Relaxed structures from a DFT study of Al on Zn's site in InGaZnO4 (P2/m); Ga and Zn ordered in rows

They can include metastable forms, forms that only their symmetry keeps from distorting, and reference structures, such as a clean host or a free molecule. Many lattices were held, and may come from another functional. Learned potentials proposed many of the starting structures, and made any amorphous part.

A supercell with the defect (1 Al, 12 Ga, 12 In, 48 O and 11 Zn atoms, charge +1), relaxed in r2SCAN:
84
Lattice="1.6403 4.7527 -8.5799 1.5974 -6.6892 -8.6074 -9.9304 5.6838 -0.0275" pbc="T T T"
Ga -1.748 0.901 -17.142
O -0.138 -0.098 -16.965
O -4.977 2.843 -16.868
O -1.76 0.894 -15.019
O -6.634 3.771 -14.916
Ga -5.005 2.819 -14.732
Zn -0.058 -0.051 -14.646
O -3.368 -0.036 -12.772
O -4.979 2.809 -12.772
O -6.65 5.676 -12.8
O 1.613 -2.886 -12.664
O -0.025 -0.038 -12.668
O -1.704 2.83 -12.64
In -5.02 0.909 -11.665
In -6.664 3.765 -11.681
In -0.042 -1.936 -11.616
In -1.696 0.91 -11.644
In 1.617 0.931 -11.649
In -3.351 3.778 -11.607
O -0.065 -3.845 -10.593
O -1.727 -0.997 -10.63
O -5.031 4.716 -10.633
O -6.682 7.577 -10.641
O -5.034 -0.974 -10.523
O 1.625 -0.971 -10.51
O -3.373 1.848 -10.518
O -6.648 1.863 -10.524
O -0.039 1.87 -10.515
O -1.682 4.717 -10.484
Al -3.341 1.876 -8.675
Zn -6.653 7.589 -8.658
Zn -0.046 -3.843 -8.611
Ga -5.01 -0.979 -8.581
Zn -1.71 -0.968 -8.645
Ga 1.611 -0.967 -8.564
Ga -6.645 1.87 -8.583
Ga -0.071 1.875 -8.571
Zn -4.993 4.721 -8.65
Ga -1.705 4.699 -8.545
O -3.409 -1.963 -8.376
O 1.553 0.919 -8.355
O -4.908 0.973 -8.437
O -1.782 1.031 -8.403
O -3.302 3.649 -8.406
O -6.703 3.749 -8.372
O -0.007 -1.882 -8.262
O -8.243 0.919 -8.294
O -0.071 3.756 -8.345
O -4.951 6.65 -8.252
O -5.049 -0.968 -6.468
O -6.658 1.829 -6.474
O -0.122 1.833 -6.463
O -1.763 4.681 -6.461
O 0.016 -3.804 -6.353
O -1.649 -0.908 -6.358
O -3.288 1.91 -6.444
O -8.339 4.699 -6.441
O -4.896 4.748 -6.351
O -6.583 7.621 -6.321
Ga -8.286 0.91 -6.164
Ga -0.023 -1.906 -6.137
Zn -6.637 3.777 -6.063
Zn -8.306 6.638 -6.068
Ga -4.964 6.647 -6.121
Zn -3.356 -1.923 -6.049
Zn -4.986 0.932 -5.981
Ga -1.697 0.942 -6.032
Ga -3.329 3.769 -6.024
Zn -0.018 3.785 -6.041
O -0.044 -1.913 -4.195
O -1.704 0.954 -4.138
O -6.601 3.802 -4.079
O -3.318 3.761 -4.132
O -8.276 6.66 -4.083
O -4.94 0.955 -4.036
In -6.643 1.885 -3.055
In -8.293 4.735 -3.083
In -1.679 -0.977 -3.041
In 0.002 1.905 -3.002
In -4.979 4.747 -3.02
In -3.326 1.889 -2.946
O -0.035 -0.024 -2.03
O -4.992 2.849 -1.897
Zn -0.001 -0.012 -0.051

A supercell with the defect (1 Al, 12 Ga, 12 In, 48 O and 11 Zn atoms, charge +1), relaxed in HSE06:
84
Lattice="1.6403 4.7527 -8.5799 1.5974 -6.6892 -8.6074 -9.9304 5.6838 -0.0275" pbc="T T T"
Ga -1.751 0.894 -17.152
O -0.146 -0.106 -16.972
O -4.972 2.845 -16.874
O -1.764 0.89 -15.014
O -6.625 3.776 -14.912
Ga -5.002 2.82 -14.725
Zn -0.06 -0.051 -14.638
O -3.369 -0.035 -12.764
O -4.983 2.808 -12.766
O -6.652 5.675 -12.794
O 1.613 -2.885 -12.652
O -0.026 -0.038 -12.656
O -1.704 2.829 -12.627
In -5.022 0.909 -11.665
In 1.617 0.931 -11.65
In -6.664 3.765 -11.68
In -0.042 -1.936 -11.614
In -1.696 0.91 -11.64
In -3.353 3.78 -11.609
O -6.683 7.575 -10.653
O -0.067 -3.847 -10.606
O -1.727 -0.998 -10.64
O -5.031 4.716 -10.646
O -5.031 -0.972 -10.527
O 1.625 -0.97 -10.517
O -3.377 1.849 -10.53
O -6.647 1.864 -10.529
O -0.037 1.871 -10.522
O -1.683 4.719 -10.493
Al -3.34 1.877 -8.69
Zn -4.995 4.719 -8.657
Zn -6.653 7.588 -8.665
Zn -0.046 -3.842 -8.618
Ga -5.01 -0.986 -8.588
Zn -1.713 -0.968 -8.649
Ga 1.604 -0.968 -8.573
Ga -6.649 1.873 -8.59
Ga -0.075 1.875 -8.579
Ga -1.708 4.695 -8.554
O -3.416 -1.972 -8.384
O 1.543 0.914 -8.363
O -4.91 0.971 -8.439
O -1.781 1.036 -8.417
O -3.299 3.647 -8.419
O -6.713 3.747 -8.38
O -0.078 3.752 -8.354
O -0.004 -1.879 -8.267
O -8.238 0.924 -8.299
O -4.947 6.65 -8.258
O -5.051 -0.974 -6.465
O -6.663 1.829 -6.469
O -0.127 1.831 -6.459
O -1.767 4.677 -6.459
O -3.276 1.917 -6.425
O -8.344 4.696 -6.435
O 0.023 -3.799 -6.346
O -1.642 -0.901 -6.349
O -4.888 4.752 -6.34
O -6.575 7.626 -6.314
Ga -8.283 0.913 -6.157
Ga -0.019 -1.904 -6.128
Zn -6.638 3.778 -6.053
Zn -8.307 6.637 -6.061
Ga -4.961 6.649 -6.113
Zn -3.355 -1.925 -6.04
Zn -4.984 0.931 -5.983
Ga -1.692 0.944 -6.017
Ga -3.325 3.773 -6.01
Zn -0.017 3.785 -6.036
O -0.046 -1.914 -4.189
O -1.703 0.951 -4.13
O -6.602 3.804 -4.065
O -3.319 3.765 -4.125
O -8.276 6.66 -4.07
O -4.943 0.956 -4.03
In -6.643 1.885 -3.056
In -8.294 4.735 -3.081
In -1.679 -0.978 -3.038
In -3.327 1.888 -2.951
In 0.002 1.906 -3.001
In -4.979 4.748 -3.017
O -0.035 -0.024 -2.041
O -4.989 2.848 -1.905
Zn 0.002 -0.01 -0.057

A supercell with the defect (1 Al, 12 Ga, 12 In, 48 O and 11 Zn atoms, charge +1), relaxed in PBEsol:
84
Lattice="1.6403 4.7527 -8.5799 1.5974 -6.6892 -8.6074 -9.9304 5.6838 -0.0275" pbc="T T T"
Ga -1.747 0.899 -17.147
O -0.133 -0.093 -16.964
O -4.981 2.84 -16.867
O -1.758 0.894 -15.019
O -6.635 3.769 -14.916
Ga -5.005 2.817 -14.727
Zn -0.06 -0.048 -14.641
O -3.367 -0.033 -12.767
O -4.979 2.808 -12.766
O -6.65 5.675 -12.796
O 1.613 -2.883 -12.668
O -0.028 -0.035 -12.667
O -1.705 2.829 -12.64
In -5.019 0.909 -11.656
In -6.664 3.764 -11.679
In -0.043 -1.936 -11.621
In -1.698 0.912 -11.634
In 1.617 0.931 -11.647
In -3.351 3.777 -11.602
O -0.065 -3.845 -10.597
O -1.727 -1 -10.628
O -5.03 4.716 -10.63
O -6.681 7.577 -10.639
O -5.034 -0.978 -10.525
O 1.624 -0.971 -10.512
O -6.653 1.863 -10.526
O -3.371 1.85 -10.507
O -0.038 1.873 -10.515
O -1.681 4.719 -10.488
Zn -6.65 7.589 -8.658
Zn -0.045 -3.842 -8.616
Ga -5.012 -0.986 -8.584
Zn -1.709 -0.973 -8.647
Ga 1.609 -0.968 -8.566
Ga -6.651 1.87 -8.585
Al -3.34 1.876 -8.647
Ga -0.064 1.877 -8.572
Zn -4.995 4.725 -8.649
Ga -1.7 4.705 -8.549
O -3.407 -1.964 -8.373
O 1.559 0.919 -8.353
O -4.92 0.965 -8.434
O -1.769 1.022 -8.393
O -3.302 3.665 -8.395
O -6.702 3.75 -8.369
O -0.009 -1.886 -8.261
O -8.25 0.918 -8.292
O -0.066 3.76 -8.341
O -4.952 6.651 -8.252
O -5.047 -0.972 -6.467
O -6.659 1.83 -6.473
O -0.114 1.836 -6.462
O -3.292 1.908 -6.467
O -1.756 4.687 -6.459
O 0.013 -3.806 -6.353
O -1.652 -0.914 -6.359
O -8.338 4.7 -6.443
O -4.903 4.75 -6.352
O -6.585 7.62 -6.323
Ga -8.287 0.909 -6.161
Ga -0.021 -1.908 -6.134
Zn -6.639 3.776 -6.062
Zn -8.304 6.636 -6.065
Ga -4.964 6.65 -6.117
Zn -3.357 -1.925 -6.046
Zn -4.991 0.927 -5.984
Ga -1.692 0.939 -6.042
Ga -3.329 3.776 -6.035
Zn -0.017 3.785 -6.042
O -0.042 -1.913 -4.193
O -1.705 0.955 -4.146
O -6.603 3.801 -4.082
O -3.318 3.761 -4.141
O -8.272 6.66 -4.084
O -4.941 0.953 -4.041
In -6.643 1.884 -3.056
In -8.293 4.735 -3.083
In -1.678 -0.975 -3.046
In -3.326 1.89 -2.954
In 0.001 1.905 -3.012
In -4.978 4.746 -3.026
O -0.036 -0.022 -2.031
O -4.99 2.849 -1.903
Zn 0.003 -0.009 -0.054

A supercell with the defect (1 Al, 12 Ga, 12 In, 48 O and 11 Zn atoms, charge +1), relaxed in RPBE:
84
Lattice="1.6403 4.7527 -8.5799 1.5974 -6.6892 -8.6074 -9.9304 5.6838 -0.0275" pbc="T T T"
Ga -1.748 0.9 -17.145
O -0.133 -0.095 -16.971
O -4.98 2.843 -16.872
O -1.756 0.894 -15.012
O -6.636 3.769 -14.91
Ga -5.003 2.82 -14.726
Zn -0.057 -0.052 -14.642
O -3.366 -0.034 -12.768
O -4.975 2.81 -12.768
O -6.648 5.678 -12.798
O 1.612 -2.884 -12.671
O -0.028 -0.036 -12.669
O -1.706 2.829 -12.642
In -5.018 0.911 -11.658
In -6.664 3.765 -11.683
In -0.043 -1.936 -11.62
In -1.699 0.912 -11.634
In 1.617 0.931 -11.649
In -3.352 3.776 -11.598
O -0.063 -3.845 -10.591
O -1.727 -1.001 -10.625
O -5.033 4.717 -10.626
O -6.683 7.579 -10.637
O -5.037 -0.977 -10.526
O 1.625 -0.971 -10.513
O -3.372 1.848 -10.501
O -6.653 1.864 -10.527
O -0.038 1.872 -10.515
O -1.68 4.715 -10.485
Al -3.342 1.875 -8.651
Zn -6.652 7.59 -8.657
Zn -0.045 -3.845 -8.611
Ga -5.011 -0.981 -8.586
Zn -1.71 -0.97 -8.643
Ga 1.61 -0.968 -8.568
Ga -6.646 1.87 -8.588
Ga -0.068 1.875 -8.574
Zn -4.992 4.723 -8.646
Ga -1.703 4.701 -8.548
O -3.407 -1.962 -8.377
O 1.558 0.92 -8.356
O -4.911 0.97 -8.439
O -1.778 1.025 -8.4
O -3.304 3.655 -8.402
O -6.701 3.75 -8.372
O -0.008 -1.886 -8.268
O -8.246 0.917 -8.299
O -0.066 3.76 -8.344
O -4.954 6.651 -8.257
O -5.046 -0.968 -6.463
O -6.656 1.83 -6.469
O -0.118 1.835 -6.46
O -3.294 1.907 -6.472
O -1.759 4.684 -6.455
O -1.653 -0.914 -6.357
O -8.338 4.7 -6.436
O -4.902 4.749 -6.351
O 0.013 -3.808 -6.348
O -6.585 7.621 -6.319
Ga -8.285 0.91 -6.16
Ga -0.021 -1.908 -6.134
Zn -6.637 3.776 -6.065
Zn -8.305 6.64 -6.069
Ga -4.964 6.65 -6.115
Zn -3.357 -1.924 -6.046
Zn -4.985 0.93 -5.979
Ga -1.696 0.939 -6.041
Ga -3.331 3.771 -6.032
Zn -0.017 3.785 -6.045
O -0.043 -1.913 -4.195
O -1.708 0.958 -4.145
O -6.601 3.802 -4.086
O -3.317 3.758 -4.138
O -8.272 6.663 -4.088
O -4.937 0.954 -4.038
In -6.643 1.885 -3.055
In -8.292 4.736 -3.088
In -1.679 -0.976 -3.048
In 0.001 1.905 -3.011
In -4.978 4.747 -3.024
In -3.326 1.89 -2.944
O -0.037 -0.023 -2.031
O -4.994 2.85 -1.9
Zn 0.001 -0.011 -0.054
